Relaxed point defects in Pt2Si3 (P63/mmc)

Each is one defect in a periodic cell, named by the atoms that it adds and removes. Nearby atoms may have rearranged, and its site needn't be the most stable one. Unless it was free, the lattice is the bulk crystal's, which may come from another functional.

Zn in place of one Pt atom (Pt27Si42Zn), relaxed in r2SCAN:
70
Lattice="-9.7744 3.3859 0 1.9549 -10.1578 0 0 0 12.011" pbc="T T T"
Si 0.08 -9.036 0.668
Si -7.726 -2.279 0.731
Si -5.733 -5.705 0.792
Si -1.881 -5.656 0.777
Si -3.753 -2.252 0.767
Si 0.12 -2.304 0.772
Si -5.744 1.062 0.788
Pt -1.791 -7.918 1.635
Pt 0.133 -4.566 1.648
Pt -5.703 -1.212 1.649
Pt -1.737 -1.083 1.625
Zn -7.621 -4.539 1.719
Pt -3.768 -4.495 1.668
Pt -7.647 2.189 1.667
Si -1.925 -3.332 2.934
Si -3.897 -6.748 2.977
Si -7.837 0.033 3.024
Si -3.929 0.019 3.011
Si -0.087 -6.71 3.137
Si -5.822 -3.278 3.228
Si -0.088 -0.031 3.219
Pt -7.896 -4.46 4.208
Pt -2.064 -7.848 4.348
Pt -2.117 -1.119 4.337
Pt -4.004 -4.506 4.39
Pt -0.137 -4.446 4.358
Pt -5.992 -1.024 4.366
Pt -7.962 2.324 4.385
Si -0.044 -8.993 5.169
Si -7.899 -2.221 5.2
Si -4.024 -2.241 5.234
Si -0.094 -2.215 5.236
Si -5.95 1.209 5.248
Si -5.932 -5.602 5.258
Si -2.017 -5.622 5.253
Si -7.719 -4.474 6.726
Si -1.861 -7.901 6.763
Si -3.806 -4.504 6.811
Si 0.072 -4.498 6.776
Si -5.785 -1.069 6.776
Si -1.9 -1.12 6.754
Si -7.758 2.28 6.804
Pt 0.158 -9.021 7.581
Pt -7.69 -2.219 7.624
Pt -1.816 -5.663 7.668
Pt -5.733 -5.622 7.681
Pt -3.81 -2.236 7.652
Pt 0.089 -2.25 7.653
Pt -5.746 1.176 7.669
Si -3.918 -0.023 8.931
Si -0.005 -6.815 8.979
Si -5.866 -3.397 8.976
Si -1.954 -3.409 8.995
Si -7.821 -0.022 8.992
Si -0.008 -0.021 8.972
Si -3.937 -6.786 9.061
Pt -0.187 -9.072 10.271
Pt -7.964 -2.329 10.329
Pt -6.045 -5.678 10.388
Pt -2.098 -5.648 10.375
Pt -4.026 -2.311 10.36
Pt -0.086 -2.296 10.364
Pt -5.983 1.077 10.374
Si -2.045 -7.911 11.231
Si -0.075 -4.547 11.239
Si -5.947 -1.18 11.23
Si -2.013 -1.149 11.21
Si -7.944 -4.544 11.311
Si -4.02 -4.542 11.259
Si -7.878 2.23 11.263

Zn in place of one Si atom (Pt28Si41Zn), relaxed in r2SCAN:
70
Lattice="-9.7744 3.3859 0 1.9549 -10.1578 0 0 0 12.011" pbc="T T T"
Si 0.026 -9.043 0.799
Si -5.889 -5.659 0.799
Si -1.955 -5.643 0.774
Si -3.94 -2.283 0.754
Si -7.827 -2.218 0.754
Si -0.001 -2.228 0.799
Si -5.827 1.115 0.754
Pt -1.943 -7.9 1.649
Pt -3.915 -4.525 1.649
Pt -0.006 -4.505 1.649
Pt -7.818 -4.443 1.631
Pt -2.018 -1.163 1.631
Pt -5.865 -1.129 1.647
Pt -7.758 2.22 1.631
Si -3.926 -6.786 3.003
Si 0.02 -6.779 3.003
Si -5.878 -3.404 3.003
Si -1.959 -3.365 3.003
Si -7.828 0.02 3.003
Si -3.888 -0.003 3.003
Zn 0 0 3.003
Pt -1.943 -7.9 4.357
Pt -3.915 -4.525 4.357
Pt -0.006 -4.505 4.357
Pt -7.818 -4.443 4.375
Pt -2.018 -1.163 4.375
Pt -5.865 -1.129 4.359
Pt -7.758 2.22 4.375
Si 0.026 -9.043 5.206
Si -5.889 -5.659 5.206
Si -1.955 -5.643 5.232
Si -0.001 -2.228 5.206
Si -3.94 -2.283 5.251
Si -7.827 -2.218 5.251
Si -5.827 1.115 5.251
Si -1.933 -7.9 6.774
Si -7.82 -4.497 6.779
Si -3.92 -4.534 6.774
Si -0.011 -4.496 6.774
Si -5.865 -1.129 6.787
Si -1.97 -1.138 6.779
Si -7.804 2.249 6.779
Pt 0.012 -9.035 7.648
Pt -5.876 -5.651 7.648
Pt -0.001 -2.244 7.648
Pt -1.955 -5.643 7.652
Pt -3.922 -2.275 7.659
Pt -7.829 -2.238 7.659
Pt -5.843 1.127 7.659
Si -3.914 -6.774 9.008
Si 0.003 -6.774 9.008
Si -5.888 -3.395 9.008
Si -1.954 -3.382 9.008
Si -7.816 0.025 9.008
Si -3.89 -0.016 9.008
Si 0 0 9.008
Pt 0.012 -9.035 10.368
Pt -5.876 -5.651 10.368
Pt -1.955 -5.643 10.365
Pt -3.922 -2.275 10.357
Pt -7.829 -2.238 10.357
Pt -0.001 -2.244 10.368
Pt -5.843 1.127 10.357
Si -1.933 -7.9 11.242
Si -7.82 -4.497 11.238
Si -3.92 -4.534 11.242
Si -0.011 -4.496 11.242
Si -5.865 -1.129 11.229
Si -1.97 -1.138 11.238
Si -7.804 2.249 11.238

One Pt vacancy (Pt27Si42), relaxed in r2SCAN:
69
Lattice="-9.7744 3.3859 0 1.9549 -10.1578 0 0 0 12.011" pbc="T T T"
Si -7.879 -4.448 0.015
Si -5.953 -5.596 0.584
Si -2.086 -5.56 0.731
Si -0.019 -8.924 0.816
Si -7.876 -2.269 0.848
Si -0.074 -2.265 0.781
Si -3.944 -2.165 0.772
Si -5.907 1.219 0.809
Pt -4.126 -4.422 1.593
Pt -7.976 2.387 1.631
Pt -2 -7.762 1.656
Pt -0.121 -4.533 1.656
Pt -5.961 -1.045 1.678
Pt -2.015 -1.025 1.668
Si -2.004 -3.355 2.877
Si -3.913 -6.739 2.984
Si -3.947 -0.01 3.017
Si -7.849 0.06 2.967
Si 1.943 -10.133 3.07
Si -5.9 -3.39 3.052
Si -0.031 -6.755 3.153
Pt -7.82 -4.513 4.14
Pt -3.781 -4.535 4.288
Pt -7.704 2.221 4.338
Pt -1.94 -7.985 4.377
Pt 0.086 -4.479 4.37
Pt -5.78 -1.228 4.399
Pt -1.864 -1.192 4.385
Si -5.862 -5.609 5.108
Si 0.045 -9.062 5.23
Si -1.863 -5.684 5.178
Si -7.801 -2.295 5.245
Si -3.845 -2.308 5.24
Si 0.088 -2.227 5.249
Si -5.842 1.038 5.261
Si -3.946 -4.55 6.691
Si -7.948 -4.484 6.702
Si -7.85 2.321 6.75
Si -2.045 -7.897 6.774
Si -0.073 -4.407 6.783
Si -5.932 -1.17 6.816
Si -2.044 -1.133 6.81
Pt -5.966 -5.556 7.529
Pt -2.009 -5.62 7.609
Pt -0.171 -9.033 7.688
Pt -4.011 -2.35 7.664
Pt -7.979 -2.188 7.669
Pt -0.052 -2.129 7.677
Pt -5.97 1.118 7.669
Si -3.902 -6.793 8.761
Si -3.937 -0.038 8.939
Si 0.03 -6.804 9.015
Si -1.923 -3.379 9.001
Si -7.713 -6.756 9.071
Si -5.778 -3.478 9.147
Si -7.782 -0.087 9.094
Pt -5.598 -5.807 10.189
Pt -1.845 -5.681 10.336
Pt 0.343 -8.947 10.383
Pt -7.668 -2.459 10.38
Pt 0.103 -2.388 10.384
Pt -3.774 -2.185 10.371
Pt -5.735 1.047 10.389
Si -1.813 -7.957 11.21
Si 0.123 -4.625 11.24
Si -3.853 -4.486 11.183
Si -1.828 -1.052 11.232
Si -7.75 2.201 11.23
Si -5.839 -1.179 11.27

One Si vacancy (Pt28Si41), relaxed in r2SCAN:
69
Lattice="-9.7744 3.3859 0 1.9549 -10.1578 0 0 0 12.011" pbc="T T T"
Si -0.009 -8.995 0.771
Si -5.87 -5.675 0.773
Si -1.905 -5.607 0.752
Si -7.776 -2.253 0.771
Si -3.89 -2.308 0.755
Si -0.042 -2.237 0.755
Si -5.855 1.128 0.839
Pt -3.894 -4.555 1.629
Pt -7.807 -4.511 1.594
Pt 0.043 -4.488 1.626
Pt -1.982 -1.105 1.627
Pt -1.959 -7.825 1.681
Pt -5.785 -1.153 1.686
Pt -7.865 2.209 1.685
Si -1.949 -3.384 2.881
Si -7.816 -6.772 3.008
Si 0.001 -6.769 3.005
Si -5.861 -3.382 3.01
Si -3.906 -6.758 3.056
Si -7.828 -0.005 3.057
Si -3.894 -0.006 3.055
Pt -7.824 -4.513 4.255
Pt -3.931 -4.473 4.347
Pt -0.03 -4.548 4.344
Pt -1.914 -1.141 4.345
Pt -1.924 -7.988 4.393
Pt -5.96 -1.111 4.397
Pt -7.766 2.337 4.396
Si -2.006 -5.686 5.211
Si 0.063 -2.277 5.214
Si -3.926 -2.191 5.215
Si 0.129 -8.996 5.304
Si -5.965 -5.54 5.309
Si -7.856 -2.388 5.307
Si -5.868 1.133 5.283
Si -1.911 -7.927 6.807
Si -0.05 -4.593 6.752
Si -3.954 -4.421 6.755
Si -5.911 -1.138 6.81
Si -1.853 -1.128 6.754
Si -7.811 2.318 6.81
Pt -2.078 -5.638 7.636
Pt 0.069 -2.361 7.638
Pt -3.846 -2.136 7.639
Pt 0.016 -9.079 7.677
Pt -5.822 -5.594 7.68
Pt -7.872 -2.232 7.679
Pt -5.863 1.142 7.699
Si -7.788 -6.755 8.831
Si 0.001 -6.798 8.826
Si -5.886 -3.362 8.83
Si -1.953 -3.384 8.989
Si -3.905 -6.774 9.111
Si -7.814 0.003 9.112
Si -3.907 0.004 9.11
Pt -1.836 -5.665 10.344
Pt -3.976 -2.352 10.346
Pt -0.04 -2.15 10.346
Pt -0.061 -9.002 10.369
Pt -5.85 -5.721 10.371
Pt -7.757 -2.216 10.369
Pt -5.86 1.12 10.421
Si -3.878 -4.598 11.205
Si -7.812 -4.516 11.194
Si 0.061 -4.452 11.203
Si -2.035 -1.112 11.205
Si -1.969 -7.882 11.276
Si -5.831 -1.129 11.28
Si -7.823 2.226 11.279
